Relaxed structures from a DFT study of interstitial F in a stack of monoclinic ZrO2(010) between TiN(001) electrodes with 5.5 more O per nm²

They can include metastable forms and reference structures, such as a clean host or a free molecule. Learned potentials proposed many of the starting structures, and made any amorphous part.

A periodic cell (FN60O124Ti60Zr56), relaxed in r2SCAN:
301
Lattice="10.6607 0 0 3.6445 10.1684 0 0.5174 -0.2549 30.6042" pbc="T T T"
Ti 9.878 6.649 0.049
Ti 5.838 7.686 0.002
N 4.846 1.296 0.144
N 11.256 2.242 0.111
N 7.221 3.02 0.148
N 11.964 6.388 0.133
N 6.126 9.836 0.105
N 8.94 0.399 0.19
N 3.06 3.871 0.188
N 9.575 4.684 0.241
N 5.416 5.61 0.188
N 7.847 7.225 0.225
N 3.687 8.117 0.193
N 10.232 8.925 0.217
Ti 11.332 2.135 2.125
N 0.371 0.063 2.222
Ti 8.984 0.475 2.184
N 6.888 0.902 2.185
Ti 4.805 1.33 2.169
N 2.741 1.744 2.193
N 9.269 2.571 2.186
Ti 7.213 3 2.205
N 5.127 3.447 2.163
Ti 3.048 3.813 2.215
N 11.662 4.273 2.162
Ti 9.59 4.654 2.24
N 7.507 5.123 2.216
N 3.374 6.002 2.179
Ti 11.981 6.397 2.24
N 9.908 6.802 2.207
N 5.768 7.703 2.192
Ti 3.692 8.172 2.207
N 12.286 8.521 2.191
N 8.154 9.369 2.159
Ti 6.061 9.866 2.165
Ti 5.426 5.563 2.252
Ti 7.842 7.233 2.264
Ti 10.234 8.962 2.252
N 8.955 0.475 4.339
Ti 6.892 0.899 4.325
N 4.814 1.318 4.309
Ti 2.745 1.73 4.324
N 11.346 2.16 4.306
Ti 9.285 2.571 4.321
N 7.209 3.008 4.317
Ti 5.127 3.428 4.314
N 3.064 3.858 4.318
Ti 11.672 4.258 4.292
N 9.595 4.687 4.339
Ti 7.518 5.113 4.333
N 5.448 5.565 4.329
Ti 3.377 5.995 4.299
N 11.972 6.396 4.323
Ti 9.903 6.806 4.332
N 7.831 7.247 4.347
Ti 5.761 7.697 4.308
N 3.691 8.11 4.337
Ti 12.281 8.533 4.345
N 10.212 8.941 4.336
Ti 8.143 9.382 4.278
N 6.075 9.8 4.318
Ti 0.357 0.067 4.374
N 2.758 1.737 6.418
N 9.289 2.571 6.436
Ti 7.238 2.99 6.423
N 5.147 3.439 6.435
Ti 3.062 3.867 6.437
N 7.532 5.119 6.446
Ti 5.439 5.585 6.416
Ti 11.983 6.374 6.415
Ti 7.82 7.273 6.433
Ti 3.697 8.07 6.449
Ti 10.171 8.967 6.435
N 8.131 9.369 6.428
N 0.343 0.055 6.527
Ti 8.932 0.516 6.465
N 6.88 0.898 6.467
Ti 4.803 1.291 6.452
Ti 11.351 2.197 6.479
N 11.671 4.28 6.47
Ti 9.608 4.636 6.451
N 3.379 5.983 6.474
N 9.897 6.801 6.472
N 5.756 7.681 6.474
N 12.27 8.531 6.477
Ti 6.097 9.787 6.488
N 4.856 1.412 8.409
N 11.448 2.189 8.441
N 3.134 3.833 8.422
N 5.496 5.528 8.404
N 11.949 6.443 8.409
N 10.155 8.924 8.448
N 5.954 9.797 8.438
N 7.224 2.989 8.5
N 9.596 4.639 8.463
N 7.864 7.229 8.497
N 3.668 8.084 8.531
Ti 0.351 0.055 8.636
N 8.91 0.496 8.567
Ti 5.148 3.464 8.599
Ti 6.882 0.982 8.721
Ti 7.504 5.079 8.713
Ti 9.928 6.698 8.67
Ti 12.201 8.495 8.704
Ti 5.738 7.644 8.826
Ti 3.34 5.995 8.902
Ti 11.756 4.279 8.954
Ti 2.871 1.66 9.056
Ti 8.256 9.152 9.1
Ti 9.504 2.518 9.241
O 3.687 0.384 10.283
O 2.135 5.185 10.315
O 10.581 1.02 10.454
O 5.105 3.407 10.528
O 10.71 3.648 10.514
O 7.477 5.011 10.521
O 4.372 6.159 10.534
O 10.124 6.262 10.515
O 6.204 8.077 10.495
O 11.831 8.572 10.537
O 6.79 0.848 10.583
O 2.488 2.527 10.678
O 8.918 8.63 10.759
O 8.563 2.538 11.016
F 3.589 8.87 11.2
Zr 8.926 0.183 11.547
Zr 3.582 4.495 11.574
Zr 9.123 4.663 11.586
Zr 6.459 2.525 11.858
Zr 11.559 2.234 11.988
Zr 10.59 7.599 12.006
Zr 7.883 9.864 12.015
Zr 5.09 7.427 12.093
O 9.048 6.308 12.828
O 4.948 1.35 12.855
O 3.595 6.169 12.873
O 10.131 1.079 13.008
O 2.199 1.026 13.135
O 7.528 1.103 13.136
O 2.285 3.648 13.071
O 10.339 3.644 13.124
O 7.666 3.736 13.118
O 4.986 3.761 13.114
O 6.718 8.692 13.136
O 12.078 8.855 13.068
O 9.402 8.848 13.241
O 6.294 6.272 13.383
O 11.601 6.34 13.357
O 4.188 8.585 13.478
Zr 8.931 2.339 14.188
Zr 3.607 2.358 14.157
Zr 7.977 7.35 14.201
Zr 13.292 7.42 14.187
Zr 6.217 4.626 14.605
Zr 11.572 4.65 14.601
Zr 10.743 9.73 14.645
Zr 5.377 9.715 14.653
O 3.491 0.632 15.303
O 8.738 0.671 15.409
O 2.542 5.725 15.39
O 7.895 5.703 15.382
O 2.152 3.217 15.697
O 4.806 3.244 15.669
O 7.478 3.21 15.723
O 10.152 3.259 15.678
O 9.245 8.311 15.712
O 11.89 8.343 15.72
O 6.566 8.339 15.75
O 3.867 8.307 15.852
O 0.776 0.669 16.03
O 6.101 0.659 16.017
O 10.578 5.723 16.043
O 5.251 5.721 16.069
Zr 3.563 4.631 16.785
Zr 8.894 4.611 16.794
Zr 8.038 9.7 16.782
Zr 13.359 9.715 16.818
Zr 6.194 2.346 17.223
Zr 11.532 2.358 17.228
Zr 5.301 7.435 17.243
Zr 10.644 7.422 17.227
O 4.472 1.258 17.925
O 8.936 6.338 17.936
O 9.827 1.274 17.963
O 3.611 6.324 17.971
O 2.294 3.727 18.27
O 4.963 3.725 18.338
O 7.625 3.724 18.285
O 10.293 3.742 18.337
O 6.766 8.81 18.28
O 9.43 8.819 18.347
O 12.093 8.805 18.275
O 4.093 8.825 18.402
O 1.809 1.253 18.674
O 7.132 1.251 18.672
O 6.265 6.342 18.71
O 11.596 6.343 18.696
Zr 3.525 2.328 19.385
Zr 8.855 2.334 19.396
Zr 7.99 7.415 19.394
Zr 13.328 7.419 19.408
Zr 6.231 4.62 19.837
Zr 11.56 4.622 19.834
Zr 5.379 9.703 19.847
Zr 10.705 9.702 19.834
O 3.471 0.608 20.539
O 8.786 0.613 20.542
O 2.625 5.691 20.549
O 7.964 5.685 20.537
O 2.129 3.223 20.945
O 4.794 3.217 20.881
O 10.118 3.225 20.877
O 3.94 8.294 20.913
O 9.271 8.299 20.884
O 11.932 8.309 20.943
O 7.459 3.229 20.974
O 6.602 8.304 20.953
O 0.773 0.619 21.278
O 6.13 0.601 21.297
O 5.3 5.679 21.318
O 10.618 5.685 21.306
Zr 3.571 4.601 22.003
Zr 8.897 4.604 22.015
Zr 8.039 9.683 22.001
Zr 13.376 9.698 21.996
Zr 6.186 2.336 22.438
Zr 11.51 2.351 22.43
Zr 10.66 7.412 22.428
Zr 5.336 7.403 22.455
O 4.486 1.224 23.151
O 9.802 1.236 23.193
O 3.617 6.312 23.166
O 8.933 6.33 23.154
O 2.302 3.73 23.498
O 7.652 3.719 23.55
O 10.306 3.731 23.539
O 4.084 8.785 23.537
O 6.759 8.778 23.493
O 9.425 8.791 23.537
O 12.089 8.804 23.474
O 4.977 3.707 23.56
O 1.82 1.239 23.81
O 7.155 1.273 23.882
O 6.262 6.304 23.937
O 11.625 6.321 23.881
Zr 3.519 2.31 24.58
Zr 8.889 2.337 24.641
Zr 7.967 7.373 24.609
Zr 13.302 7.38 24.589
Zr 5.307 9.733 25.015
Zr 10.674 9.722 24.971
Zr 6.273 4.569 25.101
Zr 11.599 4.628 25.074
O 3.328 0.621 25.741
O 7.915 5.725 25.84
O 8.634 0.708 25.886
O 2.611 5.69 25.883
O 4.83 3.133 26.085
O 2.185 3.175 26.137
O 10.216 3.283 26.055
O 3.835 8.307 26.056
O 9.195 8.295 26.091
O 11.881 8.392 26.091
O 6.484 8.348 26.192
O 5.87 0.547 26.334
O 11.236 0.676 26.31
O 7.525 3.245 26.308
O 10.562 5.847 26.401
O 5.191 5.607 26.465
Zr 7.891 9.663 27.204
Zr 13.306 9.679 27.239
Zr 3.605 4.422 27.27
Zr 9.077 4.675 27.267
Zr 6.223 2.118 27.549
Zr 5.117 7.338 27.516
Zr 11.558 2.256 27.627
Zr 10.58 7.644 27.585
O 4.432 1.144 28.377
O 4.197 8.921 28.47
O 10.026 3.308 28.576
O 2.059 3.786 28.63
O 12.261 8.371 28.634
O 2.088 0.801 28.659
O 7.441 0.942 28.677
O 10.214 0.979 28.699
O 5.295 3.512 28.705
O 3.896 5.988 28.665
O 9.138 8.786 28.667
O 7.771 4.828 28.767
O 10.14 6.159 28.812
O 6.572 7.595 28.793
Ti 0.767 -0.12 29.954
Ti 3.362 1.232 30.041
Ti 9.8 2.389 30.247
Ti 7.394 0.745 30.473
Ti 12.301 4.001 30.517
Ti 7.968 4.877 30.522
Ti 12.685 8.282 30.532
Ti 5.529 3.325 30.569
Ti 3.895 5.88 30.563
Ti 8.81 9.004 30.578

A periodic cell (FN60O124Ti60Zr56), relaxed in r2SCAN:
301
Lattice="10.6607 0 0 3.6445 10.1684 0 0.5174 -0.2549 30.6042" pbc="T T T"
Ti 5.796 7.621 0.013
N 11.221 2.186 0.113
N 11.929 6.33 0.136
Ti 9.839 6.596 0.053
N 6.08 9.785 0.107
N 8.906 0.343 0.188
N 4.813 1.228 0.152
N 7.183 2.96 0.155
N 3.025 3.791 0.19
N 9.539 4.628 0.24
N 5.376 5.55 0.196
N 7.811 7.163 0.233
N 3.649 8.058 0.196
N 10.193 8.864 0.218
Ti 11.29 2.068 2.131
N 0.329 -0.004 2.214
Ti 8.936 0.413 2.182
N 6.848 0.831 2.195
Ti 4.77 1.256 2.179
N 2.702 1.673 2.201
N 9.229 2.501 2.19
Ti 7.173 2.928 2.213
N 5.086 3.377 2.168
Ti 3.006 3.743 2.221
N 11.623 4.203 2.164
Ti 9.55 4.585 2.249
N 7.467 5.054 2.22
N 3.333 5.934 2.182
Ti 11.944 6.329 2.245
N 9.867 6.736 2.211
N 5.728 7.635 2.2
Ti 3.651 8.096 2.215
N 12.242 8.454 2.192
N 8.111 9.3 2.168
Ti 6.023 9.796 2.161
Ti 5.383 5.497 2.26
Ti 7.801 7.166 2.271
Ti 10.191 8.894 2.254
Ti 0.316 -0.018 4.347
N 8.913 0.396 4.348
Ti 6.841 0.816 4.343
N 4.767 1.239 4.325
Ti 2.702 1.636 4.332
N 11.303 2.076 4.313
Ti 9.242 2.485 4.329
N 7.164 2.929 4.322
Ti 5.083 3.349 4.319
N 3.02 3.777 4.317
Ti 11.628 4.175 4.298
N 9.552 4.605 4.341
Ti 7.476 5.033 4.34
N 5.405 5.487 4.331
Ti 3.332 5.92 4.306
N 11.93 6.319 4.322
Ti 9.864 6.734 4.34
Ti 5.713 7.626 4.312
N 3.646 8.038 4.341
Ti 12.235 8.467 4.347
N 10.166 8.864 4.35
Ti 8.098 9.3 4.29
N 6.025 9.72 4.332
N 7.786 7.166 4.357
N 2.704 1.643 6.438
Ti 7.188 2.901 6.418
N 5.094 3.361 6.43
Ti 3.001 3.769 6.417
Ti 9.566 4.539 6.429
N 7.487 5.021 6.449
Ti 5.399 5.507 6.404
Ti 11.941 6.298 6.4
Ti 7.778 7.181 6.441
N 8.075 9.279 6.445
N 0.289 -0.03 6.489
Ti 8.905 0.425 6.5
N 6.829 0.81 6.5
Ti 4.748 1.198 6.467
Ti 11.296 2.07 6.505
N 9.24 2.482 6.451
N 11.626 4.188 6.47
N 3.333 5.902 6.487
N 9.864 6.706 6.466
N 5.71 7.59 6.513
Ti 3.648 8.026 6.452
N 12.219 8.451 6.484
Ti 10.116 8.885 6.47
Ti 6.034 9.691 6.541
N 4.816 1.391 8.417
N 11.367 2.091 8.449
N 3.066 3.724 8.399
N 5.447 5.423 8.396
N 11.924 6.34 8.413
N 7.177 2.896 8.525
N 9.547 4.547 8.48
N 7.864 7.037 8.478
N 3.584 8.012 8.493
N 10.108 8.792 8.483
N 5.835 9.725 8.467
N 8.857 0.406 8.566
Ti 5.048 3.407 8.588
Ti 9.931 6.556 8.628
Ti 6.798 0.947 8.706
Ti 7.479 4.955 8.702
Ti 12.15 8.439 8.712
Ti 3.276 5.935 8.813
Ti 5.622 7.42 8.9
Ti 2.819 1.517 9.015
Ti 11.774 4.167 8.952
Ti 3.946 10.043 8.953
Ti 9.474 2.466 9.209
Ti 8.171 8.864 9.217
O 3.722 0.212 10.246
O 2.229 5.095 10.315
O 4.463 6.397 10.432
O 6.556 7.886 10.416
O 10.387 1.052 10.491
O 5.001 3.484 10.535
O 10.697 3.631 10.515
O 10.173 6.247 10.523
O 2.358 2.262 10.602
O 7.428 4.913 10.55
O 11.989 8.625 10.586
O 6.689 0.866 10.677
F 4.314 9.094 10.732
O 9.048 8.565 10.822
O 8.491 2.576 11.032
Zr 8.686 0.383 11.585
Zr 3.671 4.729 11.646
Zr 9.142 4.714 11.575
Zr 6.457 2.729 11.809
Zr 11.533 2.267 11.992
Zr 5.288 7.588 12.028
Zr 10.662 7.623 11.99
Zr 8.119 9.976 11.979
O 4.922 1.542 12.805
O 3.745 6.37 12.829
O 9.127 6.365 12.842
O 10.043 1.195 12.986
O 2.356 3.761 12.991
O 10.377 3.743 13.127
O 5.053 3.934 13.118
O 7.71 3.856 13.136
O 6.833 8.868 13.068
O 12.108 8.982 13.078
O 7.462 1.245 13.196
O 2.115 1.206 13.266
O 11.727 6.429 13.318
O 4.232 8.789 13.294
O 9.504 8.915 13.258
O 6.379 6.422 13.392
Zr 13.385 7.577 14.139
Zr 3.625 2.47 14.152
Zr 8.949 2.454 14.208
Zr 8.056 7.456 14.187
Zr 6.285 4.74 14.614
Zr 11.631 4.761 14.579
Zr 5.429 9.805 14.629
Zr 10.8 9.813 14.679
O 3.55 0.724 15.287
O 2.645 5.823 15.311
O 8.786 0.764 15.423
O 7.97 5.811 15.38
O 2.184 3.334 15.673
O 4.847 3.345 15.659
O 7.512 3.322 15.738
O 10.191 3.351 15.681
O 6.637 8.424 15.722
O 9.318 8.407 15.719
O 11.976 8.419 15.721
O 3.957 8.417 15.752
O 0.836 0.749 16.036
O 6.145 0.754 16.032
O 10.653 5.814 16.034
O 5.316 5.815 16.073
Zr 3.601 4.73 16.763
Zr 8.945 4.701 16.8
Zr 8.085 9.793 16.775
Zr 13.423 9.798 16.811
Zr 6.226 2.441 17.227
Zr 11.571 2.446 17.216
Zr 5.364 7.524 17.227
Zr 10.701 7.511 17.229
O 4.502 1.347 17.918
O 3.64 6.432 17.925
O 8.99 6.423 17.933
O 9.863 1.355 17.95
O 2.333 3.807 18.248
O 4.995 3.818 18.333
O 7.667 3.806 18.285
O 10.331 3.822 18.335
O 6.812 8.888 18.265
O 9.473 8.9 18.346
O 12.141 8.887 18.269
O 4.141 8.905 18.367
O 1.836 1.337 18.673
O 7.158 1.335 18.679
O 6.297 6.424 18.703
O 11.634 6.42 18.697
Zr 3.554 2.404 19.38
Zr 8.887 2.402 19.393
Zr 8.029 7.487 19.391
Zr 13.367 7.489 19.399
Zr 6.265 4.693 19.835
Zr 11.594 4.694 19.833
Zr 5.415 9.78 19.84
Zr 10.739 9.775 19.834
O 3.504 0.673 20.527
O 8.821 0.676 20.535
O 2.671 5.75 20.527
O 7.999 5.752 20.529
O 2.155 3.288 20.938
O 4.825 3.277 20.875
O 10.147 3.285 20.873
O 3.975 8.357 20.892
O 6.631 8.37 20.948
O 9.302 8.358 20.881
O 11.963 8.37 20.939
O 7.486 3.293 20.972
O 0.801 0.675 21.273
O 6.158 0.658 21.298
O 5.331 5.737 21.317
O 10.648 5.742 21.304
Zr 3.596 4.651 22.001
Zr 8.921 4.654 22.016
Zr 8.063 9.735 22.001
Zr 13.402 9.746 21.995
Zr 6.21 2.39 22.438
Zr 11.53 2.404 22.429
Zr 10.682 7.468 22.427
Zr 5.361 7.458 22.452
O 4.5 1.277 23.14
O 9.816 1.283 23.184
O 3.632 6.363 23.152
O 8.95 6.379 23.151
O 2.318 3.772 23.491
O 7.669 3.761 23.546
O 10.319 3.775 23.536
O 4.101 8.83 23.526
O 6.78 8.817 23.493
O 9.441 8.839 23.531
O 12.108 8.844 23.473
O 4.991 3.756 23.556
O 1.824 1.279 23.81
O 7.164 1.313 23.884
O 6.27 6.347 23.942
O 11.63 6.359 23.882
Zr 3.526 2.347 24.576
Zr 8.898 2.367 24.642
Zr 7.98 7.403 24.613
Zr 13.309 7.406 24.586
Zr 5.316 9.763 25.017
Zr 10.686 9.756 24.978
Zr 6.283 4.6 25.102
Zr 11.606 4.661 25.081
O 3.336 0.652 25.726
O 7.922 5.754 25.848
O 8.648 0.729 25.883
O 2.619 5.71 25.875
O 3.839 8.327 26.045
O 4.838 3.148 26.08
O 2.184 3.192 26.137
O 10.222 3.308 26.054
O 9.21 8.329 26.082
O 11.878 8.412 26.097
O 6.488 8.38 26.21
O 5.879 0.585 26.332
O 11.236 0.685 26.313
O 7.529 3.265 26.3
O 10.566 5.868 26.405
O 5.187 5.612 26.465
Zr 7.904 9.706 27.194
Zr 13.302 9.677 27.241
Zr 3.602 4.417 27.28
Zr 9.078 4.682 27.281
Zr 5.113 7.338 27.512
Zr 6.229 2.15 27.56
Zr 11.553 2.255 27.633
Zr 10.568 7.646 27.592
O 4.431 1.159 28.382
O 4.184 8.903 28.475
O 10.008 3.281 28.567
O 2.044 3.77 28.635
O 12.249 8.35 28.635
O 2.084 0.778 28.658
O 7.417 0.917 28.673
O 10.205 0.961 28.706
O 5.265 3.514 28.706
O 3.872 5.979 28.661
O 9.094 8.764 28.666
O 7.752 4.759 28.772
O 10.102 6.142 28.805
O 6.545 7.506 28.813
Ti 0.752 -0.153 29.969
Ti 3.336 1.199 30.051
Ti 9.77 2.34 30.24
Ti 7.355 0.691 30.465
Ti 12.264 3.948 30.531
Ti 7.934 4.817 30.531
Ti 12.656 8.231 30.538
Ti 5.49 3.274 30.585
Ti 3.856 5.832 30.555
Ti 8.766 8.946 30.582

A periodic cell (FN60O124Ti60Zr56), relaxed in r2SCAN:
301
Lattice="10.6607 0 0 3.6445 10.1684 0 0.5174 -0.2549 30.6042" pbc="T T T"
Ti 9.858 6.649 0.046
Ti 5.82 7.685 -0.001
N 4.828 1.292 0.139
N 11.241 2.24 0.103
N 7.197 3.02 0.139
N 11.946 6.385 0.128
N 6.104 9.838 0.102
N 8.923 0.395 0.182
N 3.042 3.862 0.179
N 9.556 4.682 0.234
N 5.397 5.611 0.179
N 7.83 7.225 0.221
N 3.67 8.117 0.185
N 10.213 8.924 0.212
Ti 11.313 2.129 2.122
N 11.643 4.271 2.148
N 0.352 0.061 2.208
Ti 8.96 0.479 2.173
N 6.868 0.9 2.178
Ti 4.783 1.325 2.165
N 2.723 1.739 2.193
N 9.248 2.568 2.169
Ti 7.191 2.996 2.199
N 5.105 3.446 2.154
Ti 3.028 3.811 2.203
Ti 9.57 4.649 2.233
N 7.487 5.124 2.205
Ti 5.406 5.567 2.241
N 3.354 6.002 2.168
Ti 11.962 6.392 2.227
N 9.889 6.799 2.199
N 5.749 7.704 2.186
Ti 3.672 8.169 2.2
N 12.265 8.516 2.181
Ti 10.214 8.96 2.248
N 8.132 9.367 2.159
Ti 6.045 9.861 2.155
Ti 7.822 7.235 2.259
N 8.932 0.472 4.324
Ti 6.862 0.889 4.317
N 4.792 1.318 4.302
Ti 2.728 1.715 4.325
N 11.326 2.152 4.295
Ti 9.261 2.567 4.309
N 7.184 3.011 4.301
Ti 5.103 3.445 4.3
N 3.044 3.852 4.303
Ti 11.657 4.245 4.278
N 9.574 4.682 4.325
Ti 7.492 5.125 4.321
N 5.425 5.569 4.32
Ti 3.356 5.994 4.287
N 11.952 6.39 4.314
Ti 9.887 6.803 4.32
N 7.811 7.241 4.348
Ti 5.737 7.695 4.298
N 3.67 8.11 4.332
Ti 12.259 8.534 4.335
N 10.191 8.934 4.332
Ti 8.126 9.361 4.282
N 6.051 9.796 4.326
Ti 0.335 0.06 4.354
Ti 8.901 0.517 6.443
Ti 4.787 1.29 6.427
Ti 11.317 2.182 6.45
N 9.257 2.573 6.43
Ti 7.215 3.015 6.383
N 5.127 3.471 6.399
Ti 3.026 3.878 6.41
N 11.649 4.266 6.42
Ti 9.599 4.637 6.408
N 7.509 5.116 6.433
Ti 5.419 5.608 6.407
Ti 11.962 6.358 6.406
Ti 7.804 7.249 6.439
Ti 3.675 8.085 6.441
Ti 10.153 8.94 6.424
N 8.111 9.357 6.449
N 0.305 0.053 6.471
N 6.856 0.897 6.455
N 2.734 1.723 6.451
N 3.356 5.989 6.467
N 9.89 6.778 6.459
N 5.733 7.68 6.489
N 12.253 8.528 6.464
Ti 6.068 9.755 6.517
N 4.871 1.552 8.323
N 11.33 2.125 8.427
N 3.121 3.844 8.378
N 5.456 5.551 8.408
N 11.96 6.447 8.409
N 10.178 8.885 8.446
N 5.846 9.819 8.446
N 8.844 0.53 8.527
N 7.219 3.007 8.495
N 9.578 4.612 8.472
N 7.876 7.14 8.499
N 3.627 8.103 8.541
Ti 5.131 3.498 8.582
Ti 0.264 0.114 8.702
Ti 6.862 1.013 8.668
Ti 7.473 5.093 8.735
Ti 9.998 6.538 8.695
Ti 12.207 8.494 8.675
Ti 2.924 1.518 8.907
Ti 3.291 5.994 8.869
Ti 5.6 7.574 8.964
Ti 9.303 2.647 9.099
Ti 11.899 3.971 9.123
Ti 8.348 8.953 9.063
O 3.955 0.325 10.035
O 2.331 2.507 10.413
O 2.228 5.166 10.355
O 10.531 0.578 10.522
O 5.063 3.495 10.533
O 7.495 5.064 10.536
O 10.216 6.169 10.544
O 4.423 6.442 10.48
O 11.972 8.58 10.547
O 6.719 0.834 10.583
O 10.638 3.468 10.557
O 6.343 8.133 10.559
O 8.995 8.5 10.751
O 8.443 2.549 10.929
Zr 8.671 0.309 11.471
Zr 9.145 4.616 11.617
F 2.107 0.258 11.666
Zr 3.635 4.591 11.653
Zr 6.365 2.544 11.878
Zr 7.815 9.773 11.858
Zr 11.607 2.009 11.961
Zr 10.599 7.59 11.999
Zr 5.289 7.41 12.167
O 4.666 1.361 12.681
O 9.924 1.15 12.867
O 3.732 6.196 12.899
O 9.104 6.303 12.853
O 2.355 3.643 12.955
O 12.026 8.909 13.038
O 10.36 3.649 13.147
O 7.68 3.746 13.1
O 7.353 1.169 13.19
O 5.045 3.741 13.156
O 4.149 8.7 13.227
O 6.748 8.71 13.236
O 9.386 8.871 13.219
O 11.682 6.351 13.315
O 6.389 6.255 13.4
O 1.757 1.378 13.757
Zr 13.309 7.478 14.126
Zr 3.574 2.341 14.208
Zr 8.934 2.369 14.188
Zr 8.05 7.37 14.238
Zr 6.256 4.609 14.646
Zr 11.6 4.644 14.571
Zr 10.736 9.734 14.639
Zr 5.357 9.698 14.676
O 3.555 0.567 15.265
O 2.597 5.749 15.321
O 8.795 0.65 15.352
O 7.94 5.694 15.395
O 4.805 3.243 15.691
O 7.483 3.209 15.736
O 10.164 3.241 15.691
O 2.163 3.28 15.726
O 3.917 8.332 15.721
O 9.293 8.317 15.714
O 11.93 8.335 15.701
O 6.611 8.31 15.795
O 10.621 5.716 16.027
O 6.141 0.657 16.057
O 5.283 5.722 16.075
O 0.853 0.59 16.195
Zr 8.925 4.607 16.808
Zr 3.56 4.66 16.772
Zr 8.057 9.698 16.802
Zr 13.379 9.722 16.811
Zr 6.189 2.354 17.24
Zr 11.539 2.363 17.235
Zr 5.332 7.438 17.247
Zr 10.679 7.42 17.22
O 4.446 1.275 17.911
O 9.783 1.297 17.93
O 8.964 6.345 17.93
O 3.603 6.359 17.934
O 2.303 3.741 18.276
O 4.964 3.742 18.349
O 7.632 3.733 18.287
O 6.782 8.825 18.304
O 9.45 8.818 18.346
O 12.107 8.813 18.266
O 10.302 3.748 18.35
O 4.107 8.824 18.377
O 1.782 1.29 18.732
O 7.107 1.271 18.709
O 11.609 6.349 18.699
O 6.275 6.351 18.707
Zr 3.525 2.344 19.395
Zr 8.856 2.341 19.404
Zr 8.01 7.417 19.397
Zr 13.339 7.429 19.407
Zr 6.238 4.623 19.841
Zr 11.573 4.626 19.838
Zr 5.39 9.711 19.848
Zr 10.713 9.706 19.838
O 3.486 0.61 20.535
O 8.805 0.61 20.531
O 2.647 5.695 20.537
O 7.978 5.687 20.531
O 4.802 3.221 20.887
O 10.125 3.227 20.882
O 3.952 8.303 20.901
O 9.281 8.303 20.884
O 11.943 8.31 20.942
O 2.138 3.235 20.955
O 7.466 3.235 20.977
O 6.615 8.306 20.959
O 0.789 0.616 21.297
O 6.147 0.598 21.312
O 5.312 5.685 21.319
O 10.63 5.689 21.309
Zr 3.579 4.608 22.008
Zr 8.905 4.608 22.02
Zr 8.045 9.687 22.004
Zr 13.385 9.702 22
Zr 6.19 2.34 22.442
Zr 11.513 2.356 22.434
Zr 10.666 7.418 22.43
Zr 5.344 7.411 22.455
O 4.485 1.232 23.148
O 9.798 1.243 23.191
O 3.618 6.321 23.16
O 8.935 6.337 23.151
O 2.305 3.737 23.501
O 7.655 3.725 23.55
O 10.308 3.737 23.541
O 4.086 8.79 23.534
O 6.762 8.785 23.495
O 9.427 8.795 23.538
O 12.091 8.81 23.473
O 4.979 3.714 23.56
O 1.817 1.247 23.817
O 7.152 1.281 23.89
O 6.263 6.311 23.937
O 11.626 6.326 23.881
Zr 3.519 2.316 24.581
Zr 8.888 2.342 24.645
Zr 7.968 7.377 24.61
Zr 13.302 7.383 24.589
Zr 5.306 9.737 25.016
Zr 10.672 9.727 24.974
Zr 6.274 4.574 25.102
Zr 11.601 4.632 25.078
O 3.327 0.625 25.738
O 7.916 5.73 25.838
O 8.633 0.711 25.886
O 2.613 5.693 25.88
O 4.83 3.135 26.081
O 2.185 3.177 26.138
O 10.215 3.289 26.056
O 3.834 8.311 26.052
O 9.194 8.3 26.09
O 11.878 8.394 26.09
O 6.482 8.352 26.191
O 5.868 0.552 26.335
O 11.232 0.679 26.308
O 7.523 3.248 26.306
O 10.563 5.852 26.4
O 5.19 5.607 26.465
Zr 7.886 9.669 27.203
Zr 13.302 9.68 27.238
Zr 3.604 4.42 27.274
Zr 9.075 4.681 27.27
Zr 6.217 2.125 27.55
Zr 5.112 7.339 27.514
Zr 11.549 2.259 27.627
Zr 10.575 7.646 27.583
O 4.424 1.15 28.373
O 4.192 8.923 28.466
O 10.013 3.306 28.573
O 2.045 3.79 28.625
O 12.253 8.371 28.631
O 2.081 0.8 28.653
O 7.43 0.94 28.673
O 10.205 0.979 28.696
O 5.278 3.517 28.697
O 3.884 5.992 28.659
O 9.127 8.787 28.666
O 7.756 4.826 28.759
O 10.122 6.159 28.805
O 6.564 7.596 28.792
Ti 0.758 -0.121 29.953
Ti 3.347 1.237 30.035
Ti 9.784 2.384 30.244
Ti 7.374 0.744 30.468
Ti 12.281 3.997 30.512
Ti 7.95 4.874 30.515
Ti 12.669 8.284 30.53
Ti 5.513 3.322 30.569
Ti 3.877 5.881 30.556
Ti 8.793 9.002 30.571
